Relaxed structures: Pm-3n Nb3Ge(100) on I-4 ZnGa2S4(100)

2 cells of Nb3Ge(100) on 1 of ZnGa2S4(100), with [010] along [010]; the film is strained by +2.8% and +0.7% in the plane and −1.1% along its normal. The learned potential PET-MAD placed the film on the substrate, for up to three pairs of terminations. DFT then relaxed up to 6 Å on each side of the interface, with the rest of the substrate held and the rest of the film rigid, and the same atoms of each slab alone.

The interface (14 Ga, 10 Ge, 30 Nb, 28 S and 7 Zn atoms), relaxed in r2SCAN+rVV10:
89
Lattice="5.2788 0 0 0 10.3367 0 0 0 44.8" pbc="T T F"
S 1.373 1.212 7.289
S 3.924 3.956 7.401
Ga 2.604 2.518 8.529
Zn 0.304 0.399 9.012
Ga 4.95 4.748 9.124
S 3.95 6.545 10.042
S 3.9 1.396 10.148
S 1.371 3.785 10.133
S 1.383 8.983 10.085
Ga 0.016 7.769 11.441
Ga 2.666 10.332 11.432
Zn 2.616 5.214 11.467
S 1.312 1.339 12.706
S 4.01 3.832 12.745
S 1.33 6.544 12.841
S 3.907 8.981 12.778
Zn 0 0 14.084
Ga 2.639 2.584 14.084
Ga 0 5.168 14.084
S 3.942 6.524 15.343
S 1.26 3.813 15.421
S 1.38 8.981 15.386
S 3.976 1.356 15.463
Ga 2.639 0 16.723
Zn 2.639 5.168 16.723
Ga 0 7.753 16.723
S 1.302 1.356 17.983
S 4.019 3.813 18.026
S 1.337 6.524 18.103
S 3.899 8.981 18.06
Zn 0 0 19.362
Ga 2.639 2.584 19.362
Ga 0 5.168 19.362
S 1.37 8.949 20.606
S 1.251 3.787 20.697
S 3.962 6.472 20.683
S 3.973 1.344 20.752
Ga 2.585 10.296 21.945
Ga 0.05 7.734 22.007
Zn 2.635 5.032 22.073
S 1.538 1.441 23.305
S 3.885 8.971 23.292
S 4.215 4.045 23.409
S 1.412 6.537 23.366
Zn 4.883 0.442 24.155
Ga 4.123 2.593 25.303
Ga 4.069 5.375 25.294
S 1.451 3.955 25.456
S 1.409 9.097 25.465
Nb 1.561 1.375 25.848
Nb 1.458 6.547 25.848
Nb 0.111 3.935 27.514
Nb 2.782 3.892 27.523
Ge 4.064 6.588 27.595
Nb 0.113 9.114 27.57
Nb 2.738 9.114 27.551
Ge 4.034 1.293 27.662
Nb 1.408 1.341 28.608
Nb 1.428 6.522 28.612
Nb 4.062 2.647 30.031
Ge 1.428 3.939 30.043
Nb 4.064 5.226 30.003
Nb 4.061 7.804 30.044
Nb 4.06 0.049 30.057
Ge 1.427 9.096 30.069
Nb 1.418 1.349 31.305
Nb 1.417 6.513 31.313
Ge 4.06 1.348 32.573
Nb 0.096 3.932 32.573
Nb 2.743 3.932 32.573
Ge 4.06 6.517 32.573
Nb 0.096 9.101 32.573
Nb 2.743 9.101 32.573
Nb 1.419 1.346 33.858
Nb 1.419 6.515 33.858
Ge 1.42 3.931 35.03
Ge 1.42 9.099 35.03
Nb 4.058 0.047 35.111
Nb 4.059 2.65 35.108
Nb 4.058 5.215 35.111
Nb 4.059 7.819 35.108
Nb 1.424 1.35 36.537
Nb 1.424 6.518 36.537
Ge 4.064 1.355 37.521
Nb 0.15 3.936 37.479
Nb 2.693 3.929 37.483
Ge 4.064 6.524 37.521
Nb 0.15 9.104 37.479
Nb 2.693 9.098 37.483

The strained slab of Pm-3n Nb3Ge(100) alone (10 Ge and 30 Nb atoms), relaxed in r2SCAN+rVV10:
40
Lattice="5.2788 0 0 0 10.3367 0 0 0 25.6" pbc="T T F"
Nb 1.317 1.4 7.208
Nb 1.317 6.568 7.208
Ge 3.96 1.401 8.343
Ge 3.96 6.569 8.343
Nb 0.033 3.984 8.465
Nb 2.607 3.985 8.466
Nb 0.033 9.153 8.465
Nb 2.607 9.153 8.466
Nb 1.322 1.4 9.579
Nb 1.322 6.568 9.579
Nb 3.961 0.091 10.894
Nb 3.96 2.707 10.895
Nb 3.961 5.26 10.894
Nb 3.96 7.875 10.895
Ge 1.321 3.983 10.954
Ge 1.321 9.151 10.954
Nb 1.321 1.398 12.198
Nb 1.321 6.566 12.198
Ge 3.961 1.399 13.449
Nb 2.645 3.983 13.449
Nb 5.276 3.983 13.448
Ge 3.961 6.567 13.449
Nb 2.645 9.151 13.449
Nb 5.276 9.151 13.448
Nb 1.32 1.397 14.734
Nb 1.32 6.565 14.734
Ge 1.321 3.981 15.906
Ge 1.321 9.149 15.906
Nb 3.96 0.097 15.987
Nb 3.961 2.7 15.984
Nb 3.96 5.265 15.987
Nb 3.961 7.869 15.984
Nb 1.325 1.4 17.412
Nb 1.325 6.569 17.412
Ge 3.965 1.405 18.397
Nb 0.052 3.986 18.355
Nb 2.595 3.98 18.358
Ge 3.965 6.574 18.397
Nb 2.595 9.148 18.358
Nb 0.052 9.155 18.355

The interface (14 Ga, 10 Ge, 30 Nb, 28 S and 7 Zn atoms), relaxed in r2SCAN+rVV10:
89
Lattice="5.2788 0 0 0 10.3367 0 0 0 44.8" pbc="T T F"
S 1.373 1.212 6.988
S 3.924 3.956 7.101
Ga 2.604 2.518 8.229
Zn 0.304 0.399 8.711
Ga 4.95 4.748 8.823
S 3.95 6.545 9.741
S 3.9 1.396 9.848
S 1.371 3.785 9.833
S 1.383 8.983 9.784
Ga 0.016 7.769 11.141
Ga 2.666 10.332 11.132
Zn 2.616 5.214 11.167
S 1.312 1.339 12.405
S 4.01 3.832 12.444
S 1.33 6.544 12.54
S 3.907 8.981 12.477
Zn 0 0 13.783
Ga 2.639 2.584 13.783
Ga 0 5.168 13.783
S 3.942 6.524 15.043
S 1.26 3.813 15.12
S 1.38 8.981 15.085
S 3.976 1.356 15.163
Ga 2.639 0 16.422
Zn 2.639 5.168 16.422
Ga 0 7.753 16.422
S 1.302 1.356 17.682
S 4.019 3.813 17.725
S 1.337 6.524 17.802
S 3.899 8.981 17.759
Zn 0 0 19.062
Ga 2.639 2.584 19.062
Ga 0 5.168 19.062
S 1.404 8.846 20.235
S 3.985 1.34 20.426
S 1.287 3.867 20.412
S 3.992 6.556 20.359
Ga 2.693 10.158 21.546
Ga 0.073 7.767 21.739
Zn 2.546 5.328 21.764
S 1.243 1.156 22.629
S 4.11 4.102 22.902
S 3.983 8.994 23.024
S 1.256 6.622 23.345
Ga 2.777 2.478 23.625
Zn 0.355 10.215 24.466
S 1.166 3.566 24.754
Ga 4.614 5.546 24.836
S 3.451 0.903 25.233
Nb 1.913 7.293 26.008
Nb 1.984 4.892 26.636
Ge 4.642 8.612 26.63
Nb 2.004 9.78 26.621
Nb 1.86 2.232 26.658
Ge 4.447 3.479 26.834
Nb 4.692 0.87 27.44
Nb 4.602 6.082 27.459
Nb 0.613 8.605 29.041
Nb 3.273 8.637 29.031
Ge 1.918 0.871 29.097
Nb 0.601 3.501 29.06
Nb 3.218 3.495 29.127
Ge 1.935 6.07 29.101
Nb 4.557 0.861 30.23
Nb 4.577 6.062 30.223
Nb 1.929 2.177 31.575
Ge 4.571 3.459 31.575
Nb 1.932 4.738 31.576
Nb 1.929 7.345 31.575
Ge 4.571 8.627 31.575
Nb 1.932 9.906 31.576
Nb 4.574 0.873 32.861
Nb 4.574 6.042 32.861
Ge 1.935 0.872 34.04
Ge 1.935 6.041 34.04
Nb 0.628 3.457 34.135
Nb 3.236 3.457 34.131
Nb 0.628 8.625 34.135
Nb 3.236 8.625 34.131
Nb 4.574 0.872 35.465
Nb 4.574 6.04 35.465
Nb 1.93 2.118 36.578
Ge 4.565 3.454 36.643
Nb 1.928 4.793 36.568
Nb 1.93 7.287 36.578
Ge 4.565 8.622 36.643
Nb 1.928 9.961 36.568
Nb 4.56 0.863 37.836
Nb 4.56 6.031 37.836

The strained slab of Pm-3n Nb3Ge(100) alone (10 Ge and 30 Nb atoms), relaxed in r2SCAN+rVV10:
40
Lattice="5.2788 0 0 0 10.3367 0 0 0 25.6" pbc="T T F"
Nb 1.966 2.134 7.207
Ge 4.606 3.497 7.164
Nb 1.967 4.859 7.209
Nb 1.966 7.303 7.208
Ge 4.606 8.665 7.164
Nb 1.967 10.028 7.208
Nb 4.606 0.913 8.148
Nb 4.606 6.081 8.149
Nb 0.643 3.496 9.611
Nb 3.289 3.496 9.61
Nb 0.643 8.666 9.611
Nb 3.289 8.666 9.61
Ge 1.966 0.913 9.672
Ge 1.966 6.081 9.672
Nb 4.605 0.913 10.84
Nb 4.605 6.082 10.841
Nb 1.963 2.216 12.136
Ge 4.606 3.498 12.137
Nb 1.967 4.777 12.137
Nb 1.963 7.384 12.136
Ge 4.606 8.666 12.137
Nb 1.967 9.945 12.137
Nb 4.609 0.913 13.422
Nb 4.609 6.081 13.422
Ge 1.969 0.912 14.601
Ge 1.969 6.08 14.601
Nb 0.662 3.496 14.696
Nb 3.271 3.496 14.693
Nb 0.662 8.665 14.696
Nb 3.271 8.664 14.693
Nb 4.609 0.911 16.026
Nb 4.609 6.08 16.026
Nb 1.965 2.158 17.14
Nb 1.963 4.832 17.13
Nb 1.965 7.326 17.14
Nb 1.963 10.001 17.13
Ge 4.599 3.493 17.204
Ge 4.599 8.662 17.204
Nb 4.594 0.902 18.398
Nb 4.594 6.071 18.398
